Relaxed structures: MnRh on amorphous Al2O3

The learned potential PET-MAD made the oxide and the electrode by melting and quenching. DFT then relaxed the atoms toward forces of 0.1 eV/Å.

A periodic stack of oxide and electrode (Al58Mn47O87Rh47), relaxed in r2SCAN:
239
Lattice="10.5 0 0 0 10.5 0 0 0 27.631" pbc="T T T"
O 0.531 6.24 0.24
O 8.583 1.899 0.345
Al 1.295 2.539 0.35
O 8.543 7.854 0.539
O 2.951 1.849 0.63
O 8.774 5.36 0.589
O 6.118 6.208 0.586
Al 8.015 9.616 0.552
Al 4.391 0.762 0.763
O 10.48 3.499 1.134
O 0.604 0.802 1.218
Al 4.78 5.268 1.275
Al 7.201 7.196 1.529
O 2.348 8.768 1.511
O 3.142 5.803 1.573
O 6.55 8.788 1.627
Al 10.2 5.175 1.697
O 8.208 0.012 2.125
Al 8.739 1.713 2.105
O 5.314 0.645 2.284
O 7.406 2.794 2.642
O 5.429 4.523 2.691
Al 0.628 0.456 2.913
O 0.771 5.886 2.935
Al 6.541 9.918 2.96
Al 2.022 8.884 3.144
Al 7.313 4.573 3.19
O 9.081 4.869 3.208
Al 2.477 5.943 3.199
O 7.074 6.488 3.162
Al 5.997 1.928 3.322
O 10.044 1.737 3.444
O 0.249 9.266 3.414
O 2.27 0.133 3.636
O 2.687 7.522 4.047
O 2.986 4.609 4.189
O 6.838 0.677 4.289
O 5.796 8.8 4.308
O 4.786 2.558 4.385
Al 4.806 4.369 4.412
Al 10.197 5.607 4.377
Al 6.264 7.083 4.64
O 6.756 4.222 4.816
Al 10.317 2.513 5.061
O 0.498 4.183 5.114
Al 10.372 8.806 5.102
O 4.976 6.027 5.212
O 10.155 7.106 5.208
Al 2.289 0.282 5.425
O 1.196 1.605 5.709
O 9.022 9.793 5.743
O 8.735 2.291 5.811
O 1.559 9.146 5.814
Al 5.179 9.57 5.841
O 4.027 0.48 5.867
Al 7.658 0.836 5.857
Al 2.191 4.381 5.876
Al 2.679 7.675 5.88
Al 4.727 2.145 6.138
O 7.269 7.25 6.079
Al 7.444 3.628 6.319
O 4.007 3.814 6.376
O 2.629 6.026 6.464
O 6.436 2.112 6.637
O 4.156 8.351 6.554
Al 7.966 8.754 6.716
O 6.681 9.975 6.704
O 8.772 4.783 6.828
Al 4.515 5.538 6.966
O 6.356 4.95 7.308
Al 7.832 6.185 7.515
Rh 1.204 2.708 7.657
O 8.757 7.788 7.932
Mn 9.897 4.088 8.147
Rh 2.81 0.629 8.676
Rh 3.885 3.101 8.677
Rh 4.15 8.592 8.796
Rh 9.415 0.846 9.094
Rh 6.532 0.979 9.111
Mn 6.152 4.707 9.188
Mn 0.379 5.721 9.191
Rh 1.66 7.77 9.233
Mn 1.868 4.389 9.408
Rh 3.949 5.833 9.427
Rh 6.433 7.598 9.748
Mn 9.122 8.333 9.676
Mn 9.19 3.197 9.844
Mn 0.923 9.933 9.787
Rh 8.364 5.623 10.063
Rh 1.005 2.206 10.164
Mn 6.077 3.135 10.188
Mn 2.981 9.683 10.543
Mn 5.454 9.974 10.483
Mn 4.018 1.264 10.615
Mn 7.787 9.592 10.868
Mn 8.04 1.418 10.998
Mn 10.236 7.328 11.012
Rh 3.604 3.675 11.118
Rh 10.45 4.605 11.325
Rh 2.025 6.211 11.274
Rh 4.267 7.766 11.339
Mn 9.893 10.35 11.279
Rh 5.81 5.483 11.454
Rh 7.8 3.726 11.935
Mn 7.226 7.316 11.949
Mn 1.744 0.857 12.011
Rh 1.331 8.771 12.112
Rh 5.974 1.493 12.178
Rh 10.048 2.159 12.339
Mn 9.033 6.097 12.563
Mn 3.82 5.746 12.722
Rh 3.999 10.118 12.7
Mn 3.181 1.983 12.869
Rh 9.097 8.592 12.895
Rh 6.409 9.44 12.93
Rh 1.903 4.205 13.104
Mn 8.347 0.511 13.231
Rh 5.106 3.771 13.334
Mn 0.711 6.514 13.384
Mn 0.14 0.024 13.603
Mn 5.457 7.242 13.643
Rh 3.065 7.846 13.905
Rh 9.814 4.242 14.05
Rh 7.143 5.447 13.959
Rh 7.391 2.675 14.264
Mn 2.505 10.496 14.532
Rh 4.987 1.328 14.61
Rh 1.058 2.122 14.573
Mn 0.726 8.478 14.617
Mn 3.962 5.566 14.85
Mn 7.23 8.006 14.782
Mn 7.113 0.01 15.142
Rh 9.342 6.839 15.061
Mn 4.84 9.284 15.092
Mn 9.265 1.348 15.191
Mn 9.203 9.453 15.211
Rh 3.295 3.217 15.286
Mn 1.36 4.75 15.422
Mn 5.691 3.782 15.75
Mn 1.787 6.662 15.772
Mn 6.009 6.393 15.959
Mn 0.594 0.173 16.132
Mn 8.271 4.768 16.067
Mn 4.036 7.39 16.213
Mn 2.306 9.024 16.297
Mn 10.128 3.394 16.391
Mn 3.253 0.713 16.517
Rh 7.691 2.486 16.851
Rh 6.568 8.787 16.939
Rh 5.707 0.725 17.034
Mn 1.84 2.147 16.991
Rh 0.032 8.242 16.997
Mn 10.259 5.709 17.052
Mn 3.891 4.944 17.217
Rh 8.598 10.491 17.22
Mn 4.281 3.032 17.528
Rh 7.999 6.705 17.495
Mn 6.532 4.633 17.574
Rh 4.154 9.306 17.811
Rh 1.494 4.353 17.968
Rh 10.272 1.795 18.088
Rh 2.476 7.074 18.055
Rh 1.625 10.207 18.224
Rh 5.299 6.831 18.262
Rh 8.918 4.245 18.37
Rh 6.033 2.492 18.819
O 1.837 5.886 19.913
Al 6.255 5.318 20.066
O 9.417 7.149 20.245
O 5.938 1.659 20.675
O 6.442 7.019 20.742
O 4.772 4.469 20.802
Al 3.243 5.412 20.934
Al 0.366 6.403 20.876
Al 8.109 7.724 21.224
O 7.244 4.357 21.265
O 7.578 9.372 21.451
Al 6.446 0.176 21.649
Al 5.822 3.164 21.69
O 10.294 4.841 21.709
O 3.717 6.92 21.809
Al 5.265 7.751 21.916
O 4.974 9.545 22.094
Al 8.621 4.812 22.297
O 0.907 7.295 22.337
O 2.395 4.837 22.375
O 8.616 6.652 22.79
O 6.752 1.392 22.929
O 4.009 1.641 22.913
Al 0.855 4.425 23.107
Al 2.411 6.566 23.201
O 5.999 6.974 23.334
Al 3.973 10.37 23.312
O 8.797 3.501 23.418
O 5.57 3.695 23.378
O 2.276 0.204 23.928
O 1.105 2.842 23.905
Al 5.407 5.348 23.926
Al 10.103 7.082 23.854
Al 2.64 1.989 24.034
Al 7.965 2.101 23.99
Al 5.301 1.982 24.29
O 0.843 5.813 24.25
O 2.831 8.15 24.254
O 3.789 5.822 24.408
O 10.392 8.869 24.38
O 9.288 1.058 24.622
O 4.996 0.131 24.718
Al 1.571 9.307 24.717
Al 7.096 7.35 24.817
O 7.466 9.122 24.87
Al 10.397 2.413 25.184
Al 9.031 9.825 25.152
O 6.789 2.135 25.296
O 3.768 2.55 25.272
O 6.529 5.62 25.286
Al 3.933 7.253 25.372
O 8.931 6.934 25.457
O 5.479 7.957 25.755
O 9.705 3.714 26.006
Al 5.768 9.695 26.002
O 0.85 1.606 26.446
O 1.632 9.474 26.498
Al 6.289 5.028 26.876
O 3.028 7.115 26.868
O 9.427 9.884 26.904
Al 3.773 2.997 27.006
O 6.892 0.016 27.107
Al 6.943 1.897 27.067
Al 9.434 6.673 27.148
O 2.179 3.975 27.238
Al 0.468 0.083 27.267
O 7.195 3.682 27.304
O 4.623 4.548 27.291
O 4.298 9.811 27.354
O 5.235 1.991 27.498
Al 8.958 3.638 27.536
Al 2.182 5.704 27.612
Al 2.898 8.771 27.559

A periodic stack of oxide and electrode (Al58Mn47O87Rh47), relaxed in r2SCAN:
239
Lattice="10.5 0 0 0 10.5 0 0 0 27.1912" pbc="T T T"
O 9.898 1.148 0.059
O 7.16 2.802 0.28
O 2.401 1.983 0.432
O 6.807 7.854 0.361
O 2.186 10.093 0.491
Al 2.171 8.216 0.6
Al 8.255 1.499 0.845
O 4.066 8.258 0.816
Al 0.366 10.259 0.904
O 5.093 3.909 1.086
Al 6.876 4.548 1.051
O 0.202 3.439 1.195
Al 1.363 4.928 1.254
O 2.207 6.62 1.401
O 0.587 8.59 1.622
Al 2.578 0.929 1.883
O 10.327 5.705 1.905
Al 7.124 7.593 2.104
O 6.447 5.986 2.167
Al 9.627 4.15 2.374
O 0.857 0.739 2.463
O 8.612 1.148 2.482
Al 4.082 3.701 2.529
O 7.893 4.144 2.457
Al 4.425 8.673 2.495
O 2.578 4.576 2.574
Al 10.439 7.302 2.603
O 8.704 7.687 2.931
O 6.155 8.904 2.873
O 3.631 10.166 2.944
O 3.616 2.069 2.984
Al 2.652 6.274 3.064
Al 10.021 1.465 3.445
O 4.058 7.222 3.508
O 10.012 3.227 3.817
Al 6.794 4.976 3.755
O 1.217 6.918 3.844
O 5.032 4.378 3.897
Al 4.164 0.896 4.18
Al 6.405 9.702 4.492
O 5.964 0.925 4.592
O 6.733 6.607 4.681
O 9.176 5.716 4.759
Al 8.454 7.322 4.752
O 7.394 3.719 5.018
Al 5.066 7.127 5.031
O 9.802 0.852 5.115
Al 9.171 4.052 5.179
O 7.852 9.101 5.184
O 2.443 4.164 5.343
O 5.073 8.877 5.34
O 10.035 8.158 5.405
Al 4.126 4.334 5.5
Al 1.037 7.292 5.546
Al 6.561 2.322 5.737
Al 9.403 9.745 5.733
O 3.487 0.541 5.774
O 2.477 8.176 6.008
O 4.35 5.976 6.118
O 4.876 2.828 6.15
O 10.138 3.397 6.508
Al 3.692 9.379 6.472
Al 1.363 4.079 6.721
O 1.093 5.993 6.749
Al 9.582 1.678 6.932
O 7.774 1.893 6.953
Al 3.689 1.771 7.159
O 1.984 2.398 7.22
O 9.715 10.332 7.338
Mn 2.87 6.866 7.527
Rh 6.905 7.538 8.54
Rh 4.825 5.87 8.554
Mn 0.96 6.623 8.602
Rh 4.435 8.696 8.674
Mn 1.591 1.603 8.828
Mn 0.45 10.286 8.815
Mn 7.691 2.074 9.016
Rh 2.537 4.606 9.025
Rh 4.759 3.221 9.085
Mn 1.926 8.772 9.12
Rh 8.256 9.944 9.07
Rh 5.724 0.667 9.169
Mn 3.293 0.295 9.254
Rh 6.891 4.654 9.496
Rh 9.368 5.287 9.604
Rh 9.784 7.915 9.576
Mn 9.692 1.444 9.766
Mn 2.955 6.842 9.87
Rh 0.697 3.279 10.394
Mn 6.329 9.214 10.365
Mn 5.314 7.127 10.496
Mn 7.635 6.963 10.596
Mn 3.205 2.488 10.653
Mn 0.988 5.824 10.685
Mn 8.698 3.142 10.779
Mn 7.668 0.621 11.137
Mn 9.851 10.043 11.067
Rh 1.736 0.425 11.171
Mn 4.419 0.997 11.238
Rh 6.27 2.807 11.226
Mn 4.99 5.064 11.204
Rh 3.854 9.028 11.25
Rh 1.281 8.274 11.376
Mn 9.666 6.646 11.709
Rh 2.629 4.578 11.762
Mn 7.863 5.015 11.801
Mn 8.127 8.735 11.865
Mn 10.198 1.728 12.087
Mn 3.428 6.903 12.456
Mn 5.992 9.461 12.5
Rh 10.196 4.369 12.649
Mn 1.736 2.413 12.741
Rh 6.166 6.788 12.71
Mn 8.162 2.642 12.938
Mn 1.208 6.452 13.008
Rh 4.313 2.853 13.194
Rh 6.216 1.152 13.255
Mn 6.455 4.329 13.29
Rh 10.12 8.396 13.322
Rh 3.58 0.266 13.435
Mn 4.268 5.215 13.479
Mn 0.802 0.291 13.65
Rh 8.821 0.279 13.56
Mn 8.458 6.312 13.589
Rh 2.263 8.578 13.857
Mn 4.812 8.298 14.224
Rh 7.5 8.553 14.222
Rh 1.798 4.557 14.332
Mn 10.377 2.397 14.522
Mn 2.363 2.014 14.806
Rh 8.488 4.175 14.866
Rh 0.011 6.408 15.126
Mn 3.276 6.585 15.094
Rh 5.776 5.991 15.182
Mn 5.852 10.1 15.244
Rh 7.505 1.524 15.461
Mn 4.809 1.608 15.482
Mn 6.104 3.522 15.478
Rh 9.982 9.34 15.585
Rh 3.744 3.997 15.841
Mn 1.48 0.279 15.864
Rh 3.583 9.614 15.962
Mn 9.798 1.356 16.081
Mn 1.666 8.002 16.145
Rh 8.112 6.971 16.218
Mn 7.711 9.607 16.521
Rh 1.182 3.366 16.607
Rh 5.81 8.099 16.621
Mn 1.947 5.731 16.682
Mn 7.847 3.364 17.078
Rh 9.682 5.023 17.126
Rh 3.099 1.666 17.366
Rh 6.414 5.133 17.415
Rh 5.316 0.247 17.528
Mn 5.356 2.798 17.46
Rh 3.563 7.253 17.485
Rh 10.341 7.493 17.514
Mn 0.763 1.179 17.731
Rh 7.666 1.13 17.992
Rh 1.991 9.53 18.04
Rh 9.749 9.998 18.096
Rh 3.925 4.676 18.228
Rh 9.748 2.833 18.396
Al 3.323 0.73 19.846
O 4.694 2.037 20.091
O 7.756 8.571 20.175
O 2.134 9.94 20.205
O 7.512 0.979 20.291
O 4.577 4.676 20.41
O 10.063 3.516 20.468
O 2.278 2.103 20.656
Al 8.868 2.213 20.708
Al 8.617 9.97 20.741
O 4.713 10.169 20.713
O 9.95 0.816 20.782
Al 5.854 1.029 20.908
Al 3.691 3.244 20.951
Al 7.323 7.307 21.206
Al 0.756 10.232 21.178
Al 1.066 3.235 21.295
O 5.49 7.347 21.25
O 10.122 8.905 21.432
O 7.224 5.469 21.517
Al 5.414 5.612 21.546
O 2.267 4.489 21.609
Al 4.613 8.789 21.767
O 8.323 2.731 22.37
O 6.088 1.525 22.551
O 8.221 10.188 22.575
Al 8.154 4.49 22.726
O 4.021 3.08 22.788
O 7.953 7.622 22.844
O 1.123 0.143 22.915
O 3.211 8.758 22.878
O 0.675 2.877 23.041
Al 9.312 8.772 22.988
Al 3.209 4.615 23.081
O 4.743 5.541 23.231
O 5.572 9.22 23.223
Al 7.736 1.232 23.393
O 9.592 5.118 23.538
Al 1.745 9.207 23.717
Al 5.103 2.16 23.936
Al 0.459 1.401 23.982
O 0.239 8.327 24.003
Al 6.859 8.385 24.029
Al 0.479 4.263 24.12
O 7.281 4.609 24.283
O 2.066 5.107 24.332
Al 4.179 9.685 24.308
O 9.312 0.957 24.494
O 4.011 0.936 24.582
Al 5.643 5.279 24.838
O 6.634 1.294 24.857
O 6.414 6.999 25.089
O 8.145 8.93 25.121
O 2.585 9.619 25.193
O 5.091 3.55 25.313
O 1.408 1.686 25.423
Al 8.748 4.882 25.387
O 10.149 3.757 25.629
Al 0.101 7.841 25.694
O 5.272 9.233 25.719
O 9.387 6.597 25.827
Al 2.59 5.775 25.949
Al 8.995 10.423 25.947
O 4.319 6.201 26.005
Al 6.077 0.261 26.186
Al 2.844 0.793 26.179
O 1.689 7.308 26.235
Al 7.778 7.162 26.262
O 10.242 9.315 26.567
Al 5.154 7.708 26.673
O 7.545 5.34 26.774
Al 0.848 2.751 26.854
Al 5.409 2.796 26.92
O 1.912 4.473 26.855
O 4.801 1.147 27.02
O 7.586 0.141 27.077

A periodic stack of oxide and electrode (Al58Mn47O87Rh47), relaxed in r2SCAN:
239
Lattice="10.5 0 0 0 10.5 0 0 0 27.8222" pbc="T T T"
O 8.308 8.616 0.14
O 0.616 0.951 0.304
O 6.077 0.318 0.383
O 8.274 2.192 0.522
O 5.712 7.671 0.496
Al 6.444 6.096 0.605
Al 6.633 9.13 0.735
Al 9.417 7.38 0.772
Al 9.785 1.667 1.202
Al 2.098 1.618 1.312
O 4.962 5.226 1.399
Al 3.399 6.221 1.359
Al 1.94 8.94 1.487
O 7.998 6.494 1.596
O 0.427 7.873 1.736
Al 7.074 1.167 1.771
O 3.066 2.953 2.05
O 2.24 0.046 2.265
O 5.976 2.428 2.251
O 3.162 7.832 2.275
O 0.549 2.301 2.403
Al 4.742 3.603 2.35
O 2.1 5.416 2.364
O 6.878 9.802 2.424
O 8.829 1.025 2.599
Al 0.986 6.64 3.012
Al 8.206 6.188 3.278
O 9.952 5.868 3.376
Al 2.304 3.788 3.472
Al 10.072 1.517 3.744
O 4.048 4.335 3.868
Al 2.225 0.411 4.014
O 7.819 4.629 4.009
Al 6.772 9.1 4.024
Al 3.495 7.986 4.128
O 7.966 7.676 4.215
O 5.35 8.073 4.28
O 1.627 7.551 4.373
O 0.508 0.203 4.524
O 2.551 2.086 4.467
Al 9.8 4.554 4.599
O 3.255 9.705 4.743
O 1.136 4.482 4.753
O 9.687 2.771 4.864
O 6.861 10.298 5.398
Al 4.247 4.987 5.471
O 3.737 6.693 5.474
O 5.258 2.422 5.554
Al 7.353 4.492 5.749
Al 3.584 2.279 5.937
Al 8.541 7.318 5.909
O 5.889 5.474 5.968
O 8.878 5.548 5.99
Al 5.365 7.33 5.989
O 9.976 8.286 6.033
Al 1.162 7.556 6.113
Al 6.558 1.487 6.158
Al 0.117 9.971 6.162
O 7.732 2.862 6.457
O 3.16 3.963 6.46
Al 1.447 4.51 6.578
O 7.027 7.851 6.64
Al 3.292 9.823 6.6
Al 9.492 2.39 6.667
O 1.651 9.162 6.733
O 9.687 0.696 6.884
O 4.74 8.852 6.853
O 3.155 0.993 7.003
O 1.288 6.155 7.063
Al 6.407 9.497 7.139
O 0.191 3.502 7.249
O 6.327 0.664 7.693
Rh 5.909 5.414 8.918
Rh 9.421 6.51 9.039
Rh 6.45 2.791 9.126
Rh 7.013 7.782 9.103
Rh 2.38 1.847 9.173
Rh 3.729 4.141 9.164
Rh 10.411 3.959 9.416
Rh 0.408 10.405 9.423
Mn 6.277 0.102 9.569
Rh 1.726 6.172 9.591
Rh 4.331 7.39 9.862
Mn 4.574 1.986 10.245
Rh 2.468 9.132 10.233
Rh 8.575 1.924 10.346
Rh 8.587 9.711 10.272
Rh 7.952 4.723 10.354
Mn 10.492 8.057 10.528
Mn 1.907 3.811 10.641
Mn 4.698 10.002 10.688
Mn 0.545 1.809 10.772
Mn 5.522 4.056 10.917
Mn 6.185 6.381 11.112
Mn 8.438 7.253 11.144
Mn 10.329 5.878 11.244
Mn 6.362 8.681 11.21
Mn 3.572 5.435 11.278
Rh 2.75 0.881 11.548
Mn 7.082 0.608 11.665
Rh 9.873 3.586 11.937
Rh 1.8 7.266 11.961
Rh 0.479 9.89 12.071
Mn 5.171 1.399 12.265
Rh 7.207 2.964 12.393
Rh 3.601 3.281 12.443
Rh 4.411 7.377 12.661
Mn 8.014 9.32 12.714
Mn 2.85 9.289 12.759
Rh 9.277 1.284 12.89
Mn 1.234 2.266 12.873
Rh 1.492 4.84 12.914
Rh 8.222 5.511 12.893
Mn 9.833 7.715 12.901
Mn 6.86 7.433 13.229
Rh 5.64 4.997 13.266
Rh 5.461 9.728 13.337
Rh 3.375 0.788 14.116
Mn 3.419 5.627 14.218
Mn 10.11 5.889 14.251
Mn 1.634 7.129 14.349
Mn 7.3 0.988 14.418
Rh 5.371 2.58 14.384
Rh 9.668 9.795 14.39
Rh 10.274 3.359 14.557
Mn 1.585 9.441 14.666
Mn 3.783 8.683 14.834
Rh 2.621 3.28 14.946
Rh 7.724 3.712 14.879
Mn 5.394 6.917 15.118
Rh 0.858 1.121 15.231
Mn 7.889 6.541 15.236
Rh 7.258 9.008 15.186
Mn 1.316 5.193 15.56
Mn 5.261 0.077 15.718
Mn 4.7 4.649 15.803
Rh 10.194 7.666 15.924
Mn 9.052 1.663 16.04
Mn 3.089 6.579 16.244
Mn 2.916 0.064 16.435
Mn 4.241 2.177 16.476
Mn 6.522 2.257 16.509
Rh 9.425 5.033 16.562
Mn 6.851 5.314 16.649
Mn 1.88 8.433 16.733
Mn 9.32 9.922 16.663
Mn 7.236 0.347 16.911
Mn 4.222 8.589 17.018
Mn 6.337 7.679 17.122
Rh 0.486 3.045 17.153
Rh 2.919 4.277 17.47
Mn 0.825 0.424 17.622
Mn 4.932 5.903 17.642
Rh 1.016 6.175 17.72
Mn 4.843 0.33 17.799
Rh 8.241 3.118 17.897
Mn 8.615 6.846 17.859
Rh 5.465 3.591 18.137
Rh 2.67 1.812 18.231
Mn 9.545 0.9 18.326
Rh 0.045 8.669 18.412
Rh 7.91 9.074 18.412
Rh 2.709 9.65 18.729
Rh 3.258 7.001 18.786
Mn 7.054 6.439 18.926
Rh 5.386 8.777 19.062
O 9.592 0.948 20.399
Al 8.183 2.325 20.531
Al 8.475 9.987 20.568
O 10.264 9.073 20.73
O 6.955 6.273 20.845
O 3.037 6.887 20.932
O 2.505 10.121 21.013
Al 0.635 0.138 21.141
O 6.861 3.537 21.054
O 7.317 0.769 21.186
O 4.708 1.497 21.199
O 1.343 1.926 21.188
O 3.759 3.979 21.175
O 5.222 9.039 21.313
O 9.259 3.518 21.427
Al 3.391 8.564 21.38
Al 2.981 1.351 21.492
Al 5.234 3.197 21.58
Al 6.526 7.776 21.673
Al 5.779 0.219 21.784
Al 7.958 4.915 21.761
Al 2.904 5.338 21.779
O 9.365 6.147 21.921
Al 9.619 7.889 21.853
O 8.032 8.708 21.876
Al 0.404 3.225 21.973
O 1.216 4.834 22.228
O 0.676 10.331 22.933
O 3.103 8.351 23.137
Al 0.118 5.902 23.17
O 0.324 7.666 23.161
O 2.942 1.432 23.289
O 5.911 7.502 23.333
O 5.264 3.114 23.378
O 3.585 5.622 23.418
O 5.443 0.219 23.497
O 7.503 5.112 23.455
O 0.345 2.66 23.666
Al 1.497 8.776 23.92
Al 1.346 1.064 24.046
Al 4.243 7.195 24.068
Al 4.462 1.696 24.211
Al 4.56 4.429 24.371
Al 6.834 6.367 24.398
O 10.411 5.315 24.842
Al 5.447 9.773 25.035
O 5.316 5.821 25.147
O 1.856 10.069 25.1
O 3.687 3.161 25.237
Al 0.125 3.447 25.276
O 8.163 7.017 25.448
O 1.798 7.36 25.366
O 4.33 8.39 25.475
O 4.641 0.697 25.721
O 6.976 9.484 25.689
O 1.109 1.81 25.769
O 9.053 3.668 26.111
Al 8.443 8.764 26.13
O 9.968 9.56 26.117
Al 8.932 5.532 26.153
Al 2.493 2.787 26.411
Al 1.242 6.013 26.44
O 1.44 4.215 26.474
Al 2.922 8.122 26.512
Al 0.9 10.424 26.591
O 6.005 2.807 26.886
Al 7.603 3.32 27.139
Al 5.051 1.433 27.251
O 7.45 5.128 27.304
O 10.129 6.335 27.305
O 2.703 6.603 27.576
O 2.112 9.285 27.596
O 3.236 1.791 27.68

A periodic stack of oxide and electrode (Al58Mn47O87Rh47), relaxed in r2SCAN:
239
Lattice="10.5 0 0 0 10.5 0 0 0 27.4038" pbc="T T T"
O 8.188 0.227 0.19
Al 4.953 5.003 0.491
Al 7.659 6.979 0.62
O 8.184 2.617 0.745
O 5.413 3.241 0.706
O 5.923 6.378 0.835
O 3.232 5.161 0.967
O 4.597 0.605 1.121
O 3.772 8.374 1.096
Al 2.971 10.071 1.224
O 0.746 6.346 1.274
Al 2.179 7.508 1.344
Al 0.784 2.013 1.419
O 6.929 8.453 1.615
Al 8.477 0.812 1.804
Al 6.873 3.045 1.822
O 1.643 3.4 1.938
O 2.178 1.016 1.972
Al 5.294 7.833 2.014
O 1.487 9.071 1.952
O 8.556 6.745 2.196
O 9.175 9.75 2.439
O 9.917 1.699 2.499
Al 2.24 4.989 2.534
O 6.924 1.347 2.583
Al 10.167 6.273 2.719
Al 5.348 0.555 2.756
O 6.725 4.317 2.932
O 2.699 6.734 2.92
Al 8.178 8.366 2.872
Al 2.759 2.351 3.149
Al 0.247 9.301 3.218
O 5.147 9.357 3.171
O 3.394 4.021 3.567
O 0.658 5.121 3.633
O 5.296 6.815 3.639
O 4.287 1.542 3.772
O 10.094 7.737 3.798
Al 10.321 1.585 4.186
Al 6.569 5.506 4.194
O 1.509 2.03 4.395
Al 3.484 7.176 4.481
O 7.64 8.519 4.568
O 10.477 10.377 4.61
Al 5.925 8.972 4.747
O 8.052 5.988 4.977
O 2.117 8.358 5.085
O 6.064 0.199 5.23
O 8.957 2.084 5.223
Al 3.952 4.353 5.224
Al 1.087 5.102 5.355
Al 9.076 7.328 5.352
O 2.831 5.718 5.467
Al 4.654 1.448 5.592
O 5.631 4.78 5.605
O 4.556 8.292 5.651
Al 7.403 1.228 5.884
O 3.531 2.874 6.047
Al 1.979 1.968 6.142
O 0.113 6.334 6.065
O 3.235 0.453 6.205
O 0.816 3.621 6.271
Al 3.193 9.209 6.31
O 6.097 2.308 6.364
Al 0.994 7.788 6.395
Al 9.934 10.323 6.352
O 9.919 8.59 6.466
O 0.461 1.216 6.833
Al 9.769 2.82 6.764
O 8.358 0.262 6.96
Al 6.409 3.942 7.104
O 8.235 3.612 7.267
O 2.16 8.405 7.548
Rh 0.67 2.921 8.884
Rh 8.213 0.598 9.082
Mn 8.411 3.042 9.091
Rh 5.267 8.072 9.095
Rh 5.787 2.306 9.222
Rh 5.003 4.913 9.241
Mn 2.842 8.207 9.259
Rh 3.623 0.176 9.558
Mn 6.052 10.348 9.787
Rh 3.25 2.784 10.026
Mn 7.174 4.383 10.1
Mn 1.245 0.996 10.221
Mn 1.834 4.701 10.332
Mn 3.394 6.452 10.308
Rh 7.667 8.53 10.258
Rh 10.05 9.487 10.274
Rh 0.783 7.069 10.442
Mn 10.03 4.271 10.464
Mn 6.341 6.526 10.58
Mn 9.766 2.008 10.703
Mn 1.906 9.314 10.818
Rh 8.791 6.195 11.164
Rh 7.472 1.877 11.259
Mn 5.355 3.532 11.275
Mn 4.917 1.345 11.367
Rh 4.351 8.777 11.4
Mn 2.762 0.982 11.805
Mn 6.529 10.036 11.753
Rh 1.173 2.842 12.127
Rh 3.378 4.597 12.201
Mn 4.972 6.565 12.2
Mn 9.025 3.673 12.28
Rh 0.389 0.252 12.412
Mn 8.693 9.774 12.436
Rh 6.919 4.784 12.54
Rh 0.585 5.388 12.466
Rh 2.407 7.329 12.511
Mn 10.34 8.138 12.549
Rh 7.301 7.75 12.758
Mn 2.709 9.686 13.074
Mn 4.791 0.189 13.252
Rh 6.149 2.389 13.492
Rh 8.825 1.516 13.588
Rh 3.443 2.259 13.726
Rh 8.94 6.081 13.947
Rh 4.89 8.352 13.964
Rh 10.266 3.586 14.277
Mn 6.067 6.035 14.338
Mn 3.544 6.115 14.257
Rh 6.979 10.254 14.27
Mn 0.886 9.33 14.414
Mn 0.988 1.292 14.503
Mn 2.196 4.315 14.475
Mn 9.06 8.661 14.505
Rh 0.921 6.698 14.714
Rh 7.654 3.996 15.009
Mn 3.09 0.126 15.121
Rh 4.763 4.089 15.131
Mn 2.778 8.222 15.161
Mn 7.222 7.607 15.45
Mn 5.13 1.318 15.479
Mn 7.489 1.636 15.727
Mn 9.46 10.468 15.684
Rh 2.521 2.528 16.194
Rh 4.759 6.955 16.236
Rh 0.489 4.726 16.409
Mn 2.638 5.833 16.406
Mn 9.167 6.319 16.376
Mn 4.927 9.47 16.39
Mn 1.3 0.279 16.498
Rh 10.264 2.21 16.521
Rh 0.339 8.439 16.576
Mn 7.18 9.763 16.585
Mn 6.904 5.611 16.666
Mn 6.297 3.168 17.138
Mn 3.581 0.517 17.378
Mn 4.536 4.608 17.424
Mn 8.692 8.465 17.385
Rh 2.713 8.733 17.492
Rh 8.556 3.979 17.596
Mn 5.891 0.864 17.669
Mn 8.291 1.388 17.695
Rh 6.4 7.783 17.974
Rh 1.119 6.585 18.123
Rh 2.35 4.246 18.254
Mn 8.411 6.485 18.281
Rh 10.113 10.372 18.329
Rh 1.61 1.675 18.46
Rh 4.275 2.441 18.559
Rh 3.741 6.551 18.589
Rh 6.372 4.93 18.938
Rh 4.774 9.538 18.922
Rh 7.5 10.002 19.034
Mn 7.037 2.253 19.125
O 9.488 6.531 19.827
Al 9.709 8.323 19.999
O 0.047 0.924 20.314
O 0.855 8.524 20.817
O 2.979 0.251 20.851
Al 1.266 10.277 20.852
O 7.67 2.306 20.977
O 7.453 4.961 20.998
Al 9.262 5.223 20.97
Al 3.72 1.898 21.056
O 10.096 3.616 21.123
O 8.449 8.922 21.054
Al 9.392 1.955 21.155
O 5.019 3.214 21.382
O 0.835 5.887 21.641
O 2.554 3.26 21.689
O 6.052 7.511 21.742
Al 6.673 3.527 21.934
Al 1.098 4.156 21.907
Al 1.861 7.349 21.895
O 3.327 8.436 22.124
O 3.442 5.951 22.161
Al 3.937 4.281 22.296
Al 7.222 8.823 22.273
Al 7.229 6.243 22.453
O 8.992 5.911 22.6
Al 4.543 7.251 22.632
O 1.34 10.485 22.65
Al 3.13 10.135 22.71
O 4.077 1.139 22.861
O 9.391 1.315 22.898
O 6.776 10.306 22.95
O 6.094 5 23.027
O 6.655 2.473 23.517
Al 0.007 6.114 23.506
Al 7.726 1.061 23.595
O 0.685 4.403 23.605
O 1.145 7.522 23.627
O 7.51 7.69 23.67
Al 0.299 0.684 23.833
Al 4.957 2.115 24.014
O 4.216 3.736 23.99
O 4.957 6.936 24.367
O 3.152 9.453 24.469
Al 5.243 5.138 24.694
O 1.006 2.027 24.793
Al 0.325 3.642 25.121
Al 1.58 8.572 25.06
O 9.874 5.992 25.159
Al 6.551 7.527 25.156
O 0.633 10.106 25.226
O 8.156 0.695 25.284
O 6.836 5.603 25.506
O 4.86 1.295 25.644
O 9.115 3.383 25.647
Al 4.251 10.054 25.697
Al 8.483 5.089 25.835
O 5.819 9.256 25.757
Al 1.511 1.008 26.212
O 4.323 4.827 26.231
Al 7.482 9.78 26.337
O 1.115 4.612 26.412
O 1.416 7.564 26.544
O 7.766 8.012 26.476
Al 8.813 1.8 26.69
O 2.804 10.365 26.83
O 2.805 2.477 26.901
Al 2.734 4.249 26.901
Al 0.219 6.21 26.851
O 0.14 1.557 27.249
Al 4.446 1.915 27.317
O 8.932 5.785 27.376
